Relaxed point defects in LaRh3Pb2 (P6/mmm)

Each is one defect in a periodic cell, named by the atoms that it adds and removes. Nearby atoms may have rearranged, and its site needn't be the most stable one. Unless it was free, the lattice is the bulk crystal's, which may come from another functional.

One Rh vacancy (La9Pb18Rh26), relaxed in r2SCAN:
53
Lattice="0 10.2629 0 8.888 -5.1315 0 0 0 -12.5471" pbc="T T T"
Pb 2.963 -1.656 -12.443
Pb 2.963 1.656 -12.443
La 2.963 5.131 -12.302
Rh 7.407 -2.566 -10.456
Rh 8.787 0 -10.456
Rh 7.407 2.566 -10.456
Rh 1.586 2.871 -10.456
Rh 4.34 2.871 -10.456
Rh 6.026 5.131 -10.456
Rh 1.586 7.392 -10.456
Rh 4.34 7.392 -10.456
La 2.963 5.131 -8.61
Pb 2.963 -1.656 -8.469
Pb 2.963 1.656 -8.469
Pb 5.925 -3.41 -8.364
Pb 0 3.41 -8.364
Pb 5.925 3.41 -8.364
Pb 0 6.853 -8.364
La 6.009 0 -7.917
La 8.805 5.131 -7.917
Rh 4.471 -2.46 -6.297
Rh 2.963 0 -6.328
Rh 8.792 0 -6.271
Rh 1.455 2.46 -6.297
Rh 4.471 2.46 -6.297
Rh 6.022 5.131 -6.271
Rh 1.455 7.803 -6.297
Rh 7.407 -2.566 -6.249
Rh 7.407 2.566 -6.249
Pb 2.963 -1.679 -4.182
La 5.962 0 -4.182
Pb 2.963 1.679 -4.182
Pb 0.04 3.411 -4.182
Pb 5.886 3.411 -4.182
La 2.963 5.131 -4.182
La 8.851 5.131 -4.182
Pb 0.04 6.852 -4.182
Pb 5.886 6.852 -4.182
Rh 7.407 -2.566 -2.116
Rh 4.471 -2.46 -2.067
Rh 8.792 0 -2.094
Rh 1.455 2.46 -2.067
Rh 4.471 2.46 -2.067
Rh 7.407 2.566 -2.116
Rh 6.022 5.131 -2.094
Rh 1.455 7.803 -2.067
Rh 2.963 0 -2.037
La 6.009 0 -0.448
La 8.805 5.131 -0.448
Pb 5.925 -3.41 0
Pb 0 3.41 0
Pb 5.925 3.41 0
Pb 0 6.853 0
